Relaxed point defects in SiLi2MgTe2Se2 (P1)

Each is one defect in a periodic cell, named by the atoms that it adds and removes. Nearby atoms may have rearranged, and its site needn't be the most stable one. Unless it was free, the lattice is the bulk crystal's, which may come from another functional.

One Se vacancy (Li12Mg6Se11Si6Te12, charge +2), loosely relaxed in r2SCAN+rVV10:
47
Lattice="9.1919 3.1577 5.6578 9.2635 2.9814 -5.6761 0.0056 12.2628 0.1786" pbc="T T T"
Si 9.195 3.009 -5.608
Se 7.898 7.798 -4.282
Se 7.845 13.843 -4.27
Te 10.805 10.493 -4.233
Te 10.724 4.24 -4.082
Li 6.229 2.708 -2.903
Mg 9.371 6.304 -2.842
Li 6.24 8.974 -2.801
Mg 9.327 12.344 -2.77
Li 12.237 8.992 -2.554
Li 12.485 14.913 -2.612
Te 13.584 4.787 -1.556
Te 7.512 4.7 -1.408
Te 7.525 10.83 -1.311
Te 13.752 10.841 -1.342
Se 4.712 7.595 -1.204
Se 10.83 7.561 -1.162
Se 10.939 13.611 -1.203
Se 4.804 13.72 -1.119
Si 6.456 6.579 -0.358
Li 2.991 2.748 -0.081
Si 12.212 6.188 0.03
Li 15.579 9.283 0.098
Li 3.23 9.373 0.128
Li 9.457 9.354 0.11
Si 6.101 12.309 0.13
Si 12.233 12.258 0.095
Si 18.391 12.296 0.056
Li 15.513 15.293 0.076
Li 9.6 15.352 0.124
Se 10.961 4.771 1.296
Te 13.817 7.514 1.405
Se 10.955 10.925 1.436
Se 4.798 10.951 1.415
Te 7.645 7.506 1.533
Te 7.715 13.695 1.47
Te 13.765 13.67 1.484
Mg 12.375 9.351 2.838
Li 9.383 5.855 2.869
Mg 6.21 9.49 2.937
Li 9.334 12.086 2.957
Mg 12.422 15.561 2.979
Mg 6.685 2.808 3.365
Te 10.602 7.835 4.319
Se 7.861 10.718 4.45
Te 10.563 14.073 4.376
Se 7.882 4.676 4.501

One Se vacancy (Li12Mg6Se11Si6Te12, charge -2), relaxed in r2SCAN+rVV10:
47
Lattice="9.1919 3.1577 5.6578 9.2635 2.9814 -5.6761 0.0056 12.2628 0.1786" pbc="T T T"
Si 9.237 9.1 -5.543
Te 10.783 4.342 -4.265
Se 7.898 7.742 -4.272
Se 7.882 13.839 -4.281
Te 10.77 10.449 -4.059
Li 6.333 2.758 -2.838
Mg 9.344 6.187 -2.775
Li 12.569 8.763 -2.823
Li 6.235 8.928 -2.676
Mg 9.335 12.443 -2.709
Li 12.464 15.09 -2.599
Te 13.789 4.821 -1.473
Te 7.616 4.616 -1.394
Te 13.749 10.732 -1.371
Se 10.976 7.532 -1.287
Se 4.765 7.547 -1.229
Te 7.546 10.922 -1.242
Se 10.9 13.736 -1.154
Se 4.79 13.717 -1.094
Si 12.25 6.13 0.01
Li 15.639 9.126 -0.011
Li 9.463 9.202 0.017
Li 15.633 15.359 -0.007
Li 3.288 3.016 0.111
Li 3.367 9.152 0.128
Si 12.26 12.296 0.064
Si 5.928 5.916 0.212
Si 6.073 12.339 0.231
Li 9.388 15.329 0.234
Se 10.945 4.78 1.329
Te 7.673 7.523 1.369
Se 10.896 10.92 1.353
Te 13.767 7.513 1.474
Se 4.801 10.901 1.499
Te 13.858 13.727 1.478
Te 7.433 13.814 1.732
Mg 5.853 3.899 2.636
Li 9.313 6.025 2.888
Mg 6.3 9.307 2.912
Mg 12.373 9.495 2.888
Li 9.281 12.14 2.876
Mg 12.423 15.537 2.988
Se 7.841 4.535 4.29
Te 10.713 7.847 4.406
Se 7.912 10.648 4.441
Te 10.69 13.914 4.398
Si 9.145 3.146 5.594

One Se vacancy (Li12Mg6Se11Si6Te12, charge +1, atomic moments summing to 0.5 μB), loosely relaxed in r2SCAN+rVV10:
47
Lattice="9.1919 3.1577 5.6578 9.2635 2.9814 -5.6761 0.0056 12.2628 0.1786" pbc="T T T"
Si 9.214 3.017 -5.622
Se 7.908 7.793 -4.3
Se 7.843 13.859 -4.295
Te 10.787 10.517 -4.203
Te 10.719 4.271 -4.083
Li 6.292 2.746 -2.837
Mg 9.322 6.302 -2.787
Li 6.276 8.935 -2.766
Mg 9.326 12.392 -2.764
Li 12.329 8.979 -2.649
Li 12.478 14.927 -2.618
Te 13.601 4.796 -1.544
Te 7.507 4.728 -1.432
Se 4.768 7.633 -1.263
Te 13.751 10.848 -1.337
Te 7.53 10.861 -1.333
Se 10.89 7.591 -1.219
Se 10.932 13.643 -1.182
Se 4.794 13.709 -1.123
Li 9.473 3.161 -0.12
Li 3.05 2.787 -0.035
Si 12.212 6.209 0.028
Si 6.098 6.254 -0.023
Li 3.296 9.276 0.079
Li 9.418 9.3 0.072
Li 15.58 9.264 0.106
Si 6.082 12.291 0.133
Si 12.221 12.259 0.094
Si 18.411 12.295 0.063
Li 15.522 15.279 0.06
Se 10.937 4.788 1.272
Te 13.805 7.509 1.443
Se 4.801 10.927 1.431
Se 10.939 10.896 1.4
Te 7.652 7.534 1.458
Te 7.709 13.674 1.478
Te 13.769 13.651 1.495
Li 9.359 5.965 2.836
Mg 6.266 9.427 2.91
Mg 12.404 9.419 2.889
Li 9.353 12.076 2.947
Mg 12.406 15.573 2.949
Mg 6.673 2.853 3.336
Te 10.659 7.847 4.356
Se 7.88 10.709 4.443
Te 10.589 14.061 4.381
Se 7.916 4.687 4.474

One Te vacancy (Li12Mg6Se12Si6Te11, charge +2), relaxed in r2SCAN+rVV10:
47
Lattice="9.1919 3.1577 5.6578 9.2635 2.9814 -5.6761 0.0056 12.2628 0.1786" pbc="T T T"
Se 7.826 7.779 -4.313
Te 10.767 10.41 -4.165
Se 7.91 13.845 -4.223
Te 10.716 4.25 -4.143
Mg 9.747 6.593 -3.212
Li 6.242 2.678 -2.937
Li 12.458 8.858 -2.681
Li 6.331 8.96 -2.681
Mg 9.394 12.368 -2.747
Li 12.548 15.005 -2.658
Te 13.712 4.733 -1.427
Te 13.775 10.824 -1.387
Te 7.568 10.887 -1.317
Se 4.728 7.585 -1.242
Se 10.918 7.555 -1.186
Se 11.053 13.616 -1.242
Se 4.816 13.726 -1.142
Li 3.148 2.926 -0.042
Si 12.261 6.144 0.036
Si 18.358 6.143 -0.021
Li 15.564 9.231 0.033
Li 9.441 9.327 0.014
Si 18.342 12.302 0.049
Li 3.184 9.317 0.131
Si 12.285 12.227 0.078
Si 6.103 12.316 0.118
Li 15.588 15.323 0.141
Li 9.824 15.041 0.38
Si 5.631 6.513 0.453
Se 4.753 4.667 1.262
Se 10.952 4.779 1.316
Se 4.814 10.919 1.384
Se 10.925 10.917 1.364
Te 7.634 7.433 1.451
Te 13.786 7.57 1.458
Te 13.809 13.594 1.526
Te 7.637 13.731 1.51
Mg 6.285 3.289 2.915
Li 9.333 5.81 2.918
Mg 12.267 9.379 2.888
Mg 6.257 9.491 2.933
Li 9.32 12.112 2.906
Mg 12.445 15.542 2.977
Te 10.513 7.817 4.304
Se 7.867 10.76 4.447
Te 10.575 14.04 4.352
Se 7.819 4.614 4.45

One Te vacancy (Li12Mg6Se12Si6Te11, charge -2), loosely relaxed in r2SCAN+rVV10:
47
Lattice="9.1919 3.1577 5.6578 9.2635 2.9814 -5.6761 0.0056 12.2628 0.1786" pbc="T T T"
Se 7.785 7.862 -4.485
Se 7.81 13.708 -4.28
Te 10.797 10.436 -4.123
Te 10.255 4.421 -3.982
Li 12.233 8.533 -2.791
Li 6.188 8.978 -2.825
Mg 9.312 12.302 -2.767
Li 6.339 2.549 -2.745
Li 12.36 15.289 -2.68
Mg 8.129 5.98 -2.57
Se 10.357 7.199 -1.581
Te 13.681 10.711 -1.47
Te 13.608 4.93 -1.422
Te 7.555 10.798 -1.269
Se 11.024 13.554 -1.304
Se 4.835 7.819 -1.057
Se 4.724 13.632 -1.066
Si 6.403 6.262 -0.19
Li 15.767 9.244 -0.192
Li 15.482 15.415 -0.137
Li 9.551 9.04 0.024
Si 12.297 12.167 0.026
Si 11.953 6.5 0.063
Si 6.117 12.276 0.155
Li 9.825 15.149 0.191
Si 18.326 18.348 0.204
Li 3.28 3.125 0.261
Li 3.37 9.261 0.373
Se 4.96 4.882 1.187
Se 10.837 4.72 1.308
Se 11.082 10.798 1.393
Te 13.764 13.708 1.368
Te 7.703 13.773 1.416
Te 7.741 7.605 1.582
Se 4.848 11.041 1.599
Te 14.859 8.024 2.001
Mg 6.171 3.31 2.754
Li 9.395 5.957 2.904
Li 9.429 12.121 2.858
Mg 12.311 15.54 2.946
Mg 6.293 9.399 2.987
Mg 12.744 9.455 2.986
Se 7.9 4.458 4.269
Te 10.751 7.895 4.314
Se 7.95 10.767 4.398
Te 10.688 13.955 4.538
Si 9.187 9.33 5.711

One Te vacancy (Li12Mg6Se12Si6Te11, charge +1, atomic moments summing to 0.5 μB), relaxed in r2SCAN+rVV10:
47
Lattice="9.1919 3.1577 5.6578 9.2635 2.9814 -5.6761 0.0056 12.2628 0.1786" pbc="T T T"
Se 7.832 7.793 -4.303
Te 10.731 4.243 -4.159
Te 10.776 10.408 -4.159
Se 7.921 13.86 -4.221
Mg 9.832 6.65 -3.3
Li 6.249 2.71 -2.926
Mg 9.42 12.382 -2.754
Li 12.498 8.824 -2.672
Li 12.571 14.992 -2.674
Li 6.306 8.935 -2.641
Te 13.736 4.705 -1.412
Te 13.782 10.836 -1.364
Se 4.72 7.536 -1.342
Te 7.586 10.9 -1.343
Se 10.924 7.533 -1.194
Se 11.059 13.63 -1.229
Se 4.829 13.715 -1.14
Li 3.221 2.967 0.004
Si 12.261 6.119 0.027
Si 18.372 6.143 -0.043
Li 3.306 9.215 0.042
Li 15.576 9.222 0.037
Li 9.381 9.256 0.025
Si 18.349 12.304 0.049
Si 12.286 12.223 0.091
Si 6.121 12.303 0.119
Li 15.6 15.316 0.151
Li 9.822 15.029 0.417
Si 5.251 6.809 0.747
Se 4.703 4.658 1.288
Se 10.951 4.774 1.336
Se 10.899 10.895 1.333
Te 7.604 7.436 1.363
Te 13.763 7.56 1.449
Se 4.849 10.89 1.382
Te 13.811 13.601 1.529
Te 7.629 13.727 1.538
Mg 6.228 3.34 2.872
Li 9.267 5.902 2.854
Mg 6.345 9.407 2.882
Mg 12.251 9.387 2.9
Li 9.333 12.102 2.905
Mg 12.448 15.536 2.988
Te 10.524 7.799 4.334
Se 7.832 4.604 4.418
Te 10.603 14.012 4.371
Se 7.869 10.758 4.451

One Te vacancy (Li12Mg6Se12Si6Te11, charge -1, atomic moments summing to 0.5 μB), relaxed in r2SCAN+rVV10:
47
Lattice="9.1919 3.1577 5.6578 9.2635 2.9814 -5.6761 0.0056 12.2628 0.1786" pbc="T T T"
Si 9.198 9.055 -5.515
Se 7.757 7.743 -4.285
Se 7.775 13.861 -4.202
Te 10.741 10.442 -4.109
Te 10.353 4.467 -3.957
Li 12.479 8.722 -2.922
Li 6.248 2.815 -2.765
Li 6.173 9.009 -2.808
Mg 9.299 12.379 -2.772
Li 12.387 15.181 -2.774
Mg 8.622 6.186 -2.351
Te 13.742 4.75 -1.517
Se 10.76 7.422 -1.456
Te 13.731 10.772 -1.419
Te 7.551 10.839 -1.318
Se 11.037 13.593 -1.314
Se 4.832 7.668 -1.216
Se 4.772 13.693 -1.075
Si 6.444 6.206 -0.329
Si 12.185 6.201 -0.02
Li 9.551 9.199 -0.003
Li 15.613 9.205 0.002
Si 12.279 12.216 0.041
Li 15.574 15.348 0.008
Si 18.301 6.186 0.074
Si 6.118 12.281 0.141
Li 3.303 3.088 0.246
Li 3.377 9.168 0.257
Li 9.816 15.056 0.278
Se 5.073 4.831 1.086
Se 10.863 4.727 1.283
Te 7.749 7.606 1.422
Se 10.965 10.913 1.388
Te 13.734 13.722 1.43
Te 13.923 7.647 1.518
Se 4.835 10.963 1.494
Te 7.726 13.686 1.49
Mg 6.273 3.325 2.747
Li 9.346 5.987 2.863
Mg 6.301 9.389 2.919
Mg 12.462 9.457 2.96
Li 9.383 12.106 3.02
Mg 12.334 15.575 3.004
Se 7.854 4.574 4.352
Te 10.668 7.829 4.397
Se 7.894 10.659 4.497
Te 10.637 14.039 4.579

One Li vacancy (Li11Mg6Se12Si6Te12, charge -1), loosely relaxed in r2SCAN+rVV10:
47
Lattice="9.1919 3.1577 5.6578 9.2635 2.9814 -5.6761 0.0056 12.2628 0.1786" pbc="T T T"
Se 7.926 7.757 -4.28
Se 7.844 13.845 -4.261
Te 10.741 10.527 -4.17
Te 10.774 4.169 -4.117
Li 6.308 2.787 -2.821
Mg 9.427 6.23 -2.848
Li 12.437 8.933 -2.779
Li 6.298 8.914 -2.711
Mg 9.363 12.46 -2.697
Te 13.56 4.679 -1.547
Te 7.577 4.747 -1.396
Se 10.941 7.587 -1.257
Te 13.743 10.826 -1.312
Te 7.574 10.865 -1.291
Se 11.086 13.703 -1.263
Se 4.786 7.56 -1.201
Se 4.822 13.699 -1.141
Si 12.254 6.159 -0.025
Si 18.382 6.154 0.011
Li 15.63 9.218 0.049
Li 15.514 15.357 0.022
Si 6.084 6.15 0.058
Li 9.442 9.231 0.081
Si 12.226 12.288 0.082
Si 18.402 12.29 0.071
Li 9.568 15.326 0.085
Li 3.282 2.956 0.159
Li 3.348 9.325 0.176
Si 6.096 12.296 0.167
Se 10.942 4.817 1.307
Se 4.8 4.767 1.353
Te 13.804 7.518 1.426
Se 10.935 10.914 1.405
Te 7.604 7.552 1.487
Se 4.751 11.084 1.518
Te 13.793 13.645 1.529
Te 7.687 13.706 1.522
Mg 6.212 3.234 2.886
Li 9.302 5.952 2.871
Mg 12.385 9.408 2.899
Mg 6.161 9.476 2.901
Li 9.319 12.095 2.954
Mg 12.399 15.568 2.975
Se 7.835 4.564 4.386
Te 10.634 7.829 4.361
Se 7.856 10.684 4.445
Te 10.608 14.013 4.39

One Mg vacancy (Li12Mg5Se12Si6Te12, charge -2), loosely relaxed in r2SCAN+rVV10:
47
Lattice="9.1919 3.1577 5.6578 9.2635 2.9814 -5.6761 0.0056 12.2628 0.1786" pbc="T T T"
Si 9.201 3.003 -5.607
Se 8.043 7.739 -4.24
Te 10.753 10.522 -4.172
Se 7.853 13.857 -4.192
Te 10.463 4.463 -4.099
Li 12.349 15.195 -2.775
Li 6.378 2.868 -2.682
Li 6.341 8.774 -2.749
Li 12.345 8.85 -2.72
Mg 9.344 12.395 -2.713
Te 7.608 5.009 -1.561
Te 13.767 4.658 -1.378
Se 10.924 7.342 -1.342
Te 7.537 10.827 -1.305
Te 13.729 10.806 -1.319
Se 4.733 7.581 -1.188
Se 10.991 13.688 -1.199
Se 4.78 13.705 -1.102
Li 9.437 3.328 -0.24
Si 6.06 6.108 0.005
Si 12.259 6.187 -0.003
Li 9.517 9.016 -0.014
Li 15.769 9.232 0.147
Si 6.102 12.305 0.134
Si 12.238 12.261 0.088
Si 18.35 12.277 0.091
Li 3.124 3.021 0.171
Li 3.299 9.236 0.162
Li 15.618 15.295 0.16
Se 4.745 4.76 1.344
Se 10.979 4.784 1.329
Se 10.904 10.882 1.346
Te 7.58 7.503 1.489
Te 13.842 7.507 1.466
Se 4.8 10.973 1.47
Te 7.692 13.737 1.455
Te 13.789 13.589 1.566
Mg 6.208 3.261 2.822
Li 9.32 5.939 2.87
Mg 6.229 9.417 2.948
Mg 12.402 9.42 2.872
Li 9.325 12.114 2.918
Mg 12.395 15.539 2.997
Te 10.601 7.889 4.289
Se 7.845 4.519 4.351
Se 7.855 10.736 4.431
Te 10.621 13.99 4.44

One Mg vacancy (Li12Mg5Se12Si6Te12, charge -1, atomic moments summing to 0.6 μB), loosely relaxed in r2SCAN+rVV10:
47
Lattice="9.1919 3.1577 5.6578 9.2635 2.9814 -5.6761 0.0056 12.2628 0.1786" pbc="T T T"
Se 8.046 7.715 -4.235
Te 10.762 10.517 -4.18
Se 7.784 13.839 -4.185
Te 10.281 4.507 -3.961
Li 6.201 2.784 -2.771
Li 6.363 8.852 -2.818
Li 12.321 15.178 -2.772
Li 12.359 8.856 -2.72
Mg 9.335 12.397 -2.731
Te 7.671 4.692 -1.473
Te 13.757 4.654 -1.426
Se 10.907 7.292 -1.407
Se 4.832 7.556 -1.281
Te 13.734 10.816 -1.335
Te 7.511 10.866 -1.317
Se 10.991 13.674 -1.219
Se 4.717 13.731 -1.009
Li 9.592 3.19 -0.103
Li 9.566 9.077 -0.114
Si 6.156 6.162 -0.032
Si 12.255 6.167 -0.043
Si 18.278 6.183 0.086
Li 15.713 9.29 0.107
Si 12.242 12.265 0.082
Si 18.36 12.26 0.103
Li 15.586 15.265 0.133
Li 3.115 3.128 0.231
Li 3.363 9.203 0.153
Si 6.097 12.32 0.16
Se 4.841 4.817 1.294
Se 10.998 4.796 1.338
Se 10.901 10.897 1.341
Te 7.68 7.541 1.422
Te 13.811 7.538 1.397
Se 4.809 10.965 1.485
Te 7.707 13.727 1.491
Te 13.757 13.613 1.572
Mg 6.223 3.27 2.82
Mg 12.387 9.413 2.849
Li 9.328 5.931 2.875
Mg 6.262 9.403 2.93
Li 9.36 12.127 2.983
Mg 12.389 15.563 3.039
Te 10.613 7.879 4.297
Se 7.803 4.564 4.367
Se 7.864 10.712 4.448
Te 10.609 14.073 4.544

One Si vacancy (Li12Mg6Se12Si5Te12, charge -4), loosely relaxed in r2SCAN+rVV10:
47
Lattice="9.1919 3.1577 5.6578 9.2635 2.9814 -5.6761 0.0056 12.2628 0.1786" pbc="T T T"
Te 10.675 4.444 -4.395
Se 7.928 7.812 -4.226
Te 10.742 10.479 -4.094
Se 7.783 13.877 -4.121
Mg 9.563 6.25 -2.883
Li 12.473 8.84 -2.793
Li 6.26 9.03 -2.764
Mg 9.162 12.451 -2.789
Li 12.315 15.308 -2.769
Li 6.304 2.614 -2.745
Te 7.604 4.762 -1.47
Te 13.741 4.743 -1.381
Se 4.805 7.611 -1.258
Te 13.786 10.751 -1.31
Se 10.968 13.648 -1.274
Se 11.008 7.561 -1.157
Te 7.591 10.79 -1.172
Se 4.778 13.566 -1.091
Si 6.109 6.161 -0.028
Si 12.282 12.29 0.007
Li 3.203 2.943 0.055
Si 12.28 6.116 0.105
Li 15.679 9.127 0.119
Li 9.488 9.196 0.084
Li 3.25 9.269 0.082
Si 18.406 12.294 0.084
Li 15.774 15.517 0.136
Si 6.092 12.257 0.222
Li 9.491 15.326 0.152
Se 4.714 4.781 1.148
Se 10.968 10.914 1.3
Te 13.864 13.716 1.329
Se 10.975 4.735 1.388
Te 7.663 7.531 1.399
Te 13.78 7.488 1.589
Se 4.789 10.913 1.553
Te 7.607 13.682 1.63
Mg 6.171 3.469 2.855
Li 9.192 5.841 2.947
Mg 6.277 9.366 2.949
Mg 12.359 9.476 2.899
Li 9.472 12.125 2.948
Mg 12.349 15.301 3.07
Se 7.597 4.733 4.295
Te 10.576 7.892 4.261
Se 7.898 10.703 4.432
Te 10.656 13.871 4.445

One Si vacancy (Li12Mg6Se12Si5Te12, charge -3, atomic moments summing to 0.6 μB), relaxed in r2SCAN+rVV10:
47
Lattice="9.1919 3.1577 5.6578 9.2635 2.9814 -5.6761 0.0056 12.2628 0.1786" pbc="T T T"
Te 10.844 4.34 -4.458
Se 7.91 7.808 -4.254
Se 7.813 13.871 -4.188
Te 10.751 10.488 -4.121
Mg 9.433 6.132 -2.989
Li 6.285 2.595 -2.852
Li 12.449 8.843 -2.789
Li 6.269 9.038 -2.751
Mg 9.132 12.419 -2.809
Li 12.345 15.088 -2.737
Te 7.541 4.699 -1.498
Te 13.677 4.748 -1.483
Se 10.911 7.49 -1.273
Se 4.813 7.591 -1.268
Te 13.729 10.778 -1.299
Se 10.908 13.625 -1.243
Te 7.614 10.784 -1.147
Se 4.85 13.593 -1.086
Li 3.311 3.025 -0.019
Si 12.205 6.097 0.025
Si 6.121 6.161 -0.024
Li 9.526 9.198 0.106
Li 15.604 9.174 0.103
Li 3.288 9.286 0.088
Si 12.245 12.306 0.053
Si 18.416 12.292 0.079
Li 9.433 15.313 0.14
Li 15.722 15.51 0.116
Si 6.136 12.265 0.243
Se 4.778 4.788 1.213
Se 10.932 4.717 1.339
Te 7.68 7.513 1.399
Se 10.947 10.974 1.408
Te 13.835 13.735 1.365
Te 13.72 7.454 1.508
Se 4.837 10.89 1.546
Te 7.618 13.706 1.676
Li 9.215 5.835 2.94
Mg 12.377 9.443 2.888
Mg 6.251 3.504 2.956
Mg 6.295 9.334 2.964
Li 9.459 12.244 3.104
Mg 12.385 15.41 3.065
Te 10.586 7.882 4.262
Se 7.679 4.779 4.412
Se 7.893 10.701 4.444
Te 10.678 14.1 4.608

One interstitial Se atom (Li12Mg6Se13Si6Te12, charge -2), loosely relaxed in r2SCAN+rVV10:
49
Lattice="9.1919 3.1577 5.6578 9.2635 2.9814 -5.6761 0.0056 12.2628 0.1786" pbc="T T T"
Si 9.11 3.155 -5.537
Se 7.958 7.865 -4.328
Te 10.859 10.551 -4.232
Se 7.78 13.913 -4.239
Te 10.772 4.302 -4.051
Li 6.195 9.072 -2.942
Li 6.276 2.815 -2.779
Mg 9.303 6.267 -2.797
Li 12.372 8.775 -2.828
Mg 9.305 12.381 -2.798
Li 12.708 14.856 -2.342
Te 13.682 5.026 -1.57
Te 13.721 10.533 -1.384
Te 7.492 10.849 -1.383
Te 7.684 4.616 -1.288
Se 4.974 7.421 -1.32
Se 10.822 7.6 -1.251
Se 10.867 13.575 -1.201
Se 4.838 13.734 -1.065
Se 14.226 13.849 -0.513
Li 16.096 15.505 -0.495
Li 3.318 9.182 -0.228
Si 0.132 6.11 0.018
Si 12.217 6.272 -0.022
Li 9.203 9.113 -0.007
Si 12.435 12.282 -0.015
Si 6.182 6.106 0.076
Li 15.556 9.281 0.182
Si 6.055 12.219 0.162
Li 3.364 2.955 0.257
Li 9.531 15.176 0.266
Se 10.837 10.626 0.992
Se 4.865 4.745 1.338
Se 10.993 4.786 1.252
Se 4.698 10.807 1.288
Te 13.75 7.533 1.513
Te 7.567 7.576 1.555
Te 7.612 13.501 1.733
Te 12.826 12.988 2.435
Li 9.834 12.073 2.712
Mg 12.276 9.543 2.788
Mg 6.404 3.451 2.874
Li 9.403 6.032 2.854
Mg 12.42 15.652 3.038
Mg 6.063 9.553 3.224
Se 8.334 10.595 4.147
Te 10.858 7.745 4.415
Te 10.433 14.243 4.449
Se 7.84 4.808 4.505

One interstitial Se atom (Li12Mg6Se13Si6Te12, charge -3, atomic moments summing to 0.5 μB), loosely relaxed in r2SCAN+rVV10:
49
Lattice="9.1919 3.1577 5.6578 9.2635 2.9814 -5.6761 0.0056 12.2628 0.1786" pbc="T T T"
Si 9.079 3.16 -5.526
Se 7.955 7.86 -4.348
Te 10.872 10.563 -4.258
Se 7.743 13.91 -4.246
Te 10.758 4.299 -4.038
Li 6.204 9.073 -2.952
Li 12.365 8.751 -2.878
Li 6.267 2.824 -2.763
Mg 9.296 6.277 -2.807
Mg 9.3 12.383 -2.81
Li 12.717 14.818 -2.322
Te 13.659 5.019 -1.575
Te 13.719 10.487 -1.46
Te 7.511 10.83 -1.393
Te 7.708 4.605 -1.282
Se 4.992 7.392 -1.33
Se 10.814 7.616 -1.27
Se 10.825 13.586 -1.215
Se 4.831 13.741 -1.06
Li 16.109 15.54 -0.576
Se 14.264 13.863 -0.527
Li 3.375 9.239 -0.293
Si 0.143 6.11 0.006
Si 12.202 6.28 -0.027
Li 9.202 9.115 0.008
Si 12.437 12.27 -0.014
Si 6.192 6.087 0.076
Li 15.513 9.308 0.156
Si 6.064 12.215 0.167
Li 3.366 2.92 0.261
Li 9.529 15.157 0.282
Se 10.811 10.601 1.051
Se 4.879 4.705 1.321
Se 10.974 4.798 1.258
Se 4.705 10.799 1.305
Te 13.751 7.538 1.509
Te 7.575 7.56 1.559
Te 7.609 13.524 1.785
Te 12.871 13.045 2.517
Li 9.856 12.101 2.722
Mg 12.271 9.536 2.803
Mg 6.399 3.459 2.914
Li 9.403 6.035 2.869
Mg 12.405 15.666 3.06
Mg 6.053 9.541 3.239
Se 8.346 10.58 4.131
Te 10.877 7.721 4.43
Se 7.832 4.84 4.527
Te 10.415 14.264 4.469

One interstitial Te atom (Li12Mg6Se12Si6Te13, charge -2), loosely relaxed in r2SCAN+rVV10:
49
Lattice="9.1919 3.1577 5.6578 9.2635 2.9814 -5.6761 0.0056 12.2628 0.1786" pbc="T T T"
Se 7.95 7.783 -4.388
Te 10.789 4.355 -4.209
Te 10.83 10.505 -4.192
Se 7.884 13.975 -4.212
Li 6.24 2.906 -2.848
Mg 9.341 6.24 -2.829
Li 6.226 8.787 -2.815
Li 12.457 8.735 -2.733
Mg 9.346 12.417 -2.732
Li 12.555 15.031 -2.423
Te 13.379 5.294 -1.833
Te 7.404 10.841 -1.547
Te 13.683 10.82 -1.41
Te 7.697 4.643 -1.294
Se 4.751 13.643 -1.312
Se 4.959 7.352 -1.163
Se 10.659 7.73 -1.241
Se 10.81 13.67 -1.146
Si 12.089 6.391 -0.062
Li 3.259 9.175 -0.135
Te 14.065 14.415 -0.12
Si 0.153 6.042 0.017
Si 18.355 6.295 -0.018
Li 8.975 9.143 -0.043
Li 15.509 9.324 0
Si 6.004 12.261 0.009
Li 3.448 2.973 0.116
Si 12.221 12.262 0.099
Si 6.25 6.098 0.177
Li 9.483 15.297 0.302
Li 16.577 14.847 0.466
Se 10.635 10.632 0.932
Se 11.019 4.845 1.269
Se 4.677 10.903 1.275
Se 4.936 4.697 1.377
Te 13.704 7.663 1.405
Te 7.59 13.485 1.571
Te 7.551 7.619 1.681
Mg 12.784 15.429 2.384
Te 12.817 12.581 2.555
Li 9.705 12.073 2.736
Mg 12.231 9.66 2.751
Mg 6.44 3.297 2.875
Li 9.401 6.015 2.882
Mg 6.039 9.792 3.209
Se 8.292 10.588 4.234
Te 10.892 7.776 4.349
Te 10.497 14.286 4.272
Se 7.795 4.756 4.438

One interstitial Mg atom (Li12Mg7Se12Si6Te12, charge +2), loosely relaxed in r2SCAN+rVV10:
49
Lattice="9.1919 3.1577 5.6578 9.2635 2.9814 -5.6761 0.0056 12.2628 0.1786" pbc="T T T"
Se 7.823 7.834 -4.361
Te 10.734 4.52 -4.177
Te 10.751 10.431 -4.182
Se 7.96 14.021 -4.205
Li 6.161 2.914 -3.034
Mg 8.98 6.166 -2.757
Li 6.195 8.874 -2.719
Mg 9.38 12.452 -2.733
Li 12.389 14.976 -2.718
Li 13.18 8.519 -1.65
Te 13.574 11.106 -1.605
Te 13.748 4.646 -1.521
Se 10.889 7.472 -1.522
Te 7.563 10.835 -1.451
Te 7.38 4.602 -1.272
Se 4.824 13.747 -1.258
Se 4.721 7.492 -1.199
Se 10.869 13.791 -1.15
Li 15.674 9.581 -0.306
Si 12.195 6.077 -0.149
Li 9.448 9.262 -0.081
Si 6.111 12.292 -0.052
Si 18.28 12.416 -0.008
Si 6.019 6.171 0.109
Li 3.272 9.221 0.073
Si 12.179 12.366 0.062
Li 9.408 15.362 0.218
Li 15.635 15.381 0.232
Li 4.235 2.152 0.924
Te 13.73 7.655 1.074
Se 10.92 4.825 1.231
Se 4.735 11.011 1.247
Se 10.914 10.913 1.307
Mg 2.219 4.642 1.404
Te 7.614 7.577 1.435
Te 7.623 13.604 1.489
Te 13.768 13.641 1.514
Se 4.819 4.78 1.602
Li 9.352 5.997 2.806
Mg 12.37 9.412 2.797
Mg 6.235 9.602 2.766
Li 9.371 12.101 2.916
Mg 12.383 15.577 2.928
Mg 6.438 3.217 2.956
Te 10.575 7.915 4.345
Se 7.907 4.692 4.373
Se 7.782 10.838 4.403
Te 10.597 14.07 4.385
Si 9.175 3.28 5.636

One interstitial Mg atom (Li12Mg7Se12Si6Te12, charge +1, atomic moments summing to 0.5 μB), loosely relaxed in r2SCAN+rVV10:
49
Lattice="9.1919 3.1577 5.6578 9.2635 2.9814 -5.6761 0.0056 12.2628 0.1786" pbc="T T T"
Se 7.755 7.87 -4.44
Te 10.702 4.497 -4.168
Te 10.751 10.471 -4.199
Se 7.927 14.02 -4.197
Li 6.142 2.955 -3.011
Mg 8.923 6.221 -2.838
Mg 9.365 12.455 -2.752
Li 6.174 8.858 -2.729
Li 12.396 14.959 -2.723
Se 10.815 7.495 -1.651
Te 13.776 4.589 -1.552
Li 13.133 8.498 -1.644
Te 13.585 11.099 -1.606
Te 7.551 10.835 -1.469
Te 7.406 4.629 -1.265
Se 4.727 7.51 -1.155
Se 4.808 13.757 -1.223
Se 10.873 13.769 -1.165
Li 15.625 9.505 -0.263
Li 9.479 9.24 -0.161
Si 12.172 6.076 -0.114
Si 6.123 12.3 -0.052
Si 18.433 6.243 -0.029
Si 18.284 12.444 -0.023
Si 6.033 6.169 0.133
Li 3.284 9.227 0.104
Si 12.182 12.351 0.059
Li 9.426 15.382 0.182
Li 15.606 15.384 0.206
Li 4.246 2.079 1.029
Te 13.853 7.769 1.103
Se 10.865 4.745 1.282
Se 10.918 10.892 1.298
Se 4.764 11.005 1.255
Mg 2.222 4.668 1.423
Te 7.636 7.593 1.437
Te 7.66 13.622 1.451
Te 13.746 13.642 1.526
Se 4.833 4.775 1.625
Li 9.364 5.997 2.82
Mg 12.434 9.415 2.788
Mg 6.254 9.6 2.788
Li 9.392 12.121 2.895
Mg 6.444 3.176 2.98
Mg 12.357 15.581 2.956
Te 10.597 7.933 4.35
Se 7.919 4.673 4.37
Se 7.795 10.88 4.385
Te 10.614 14.042 4.429
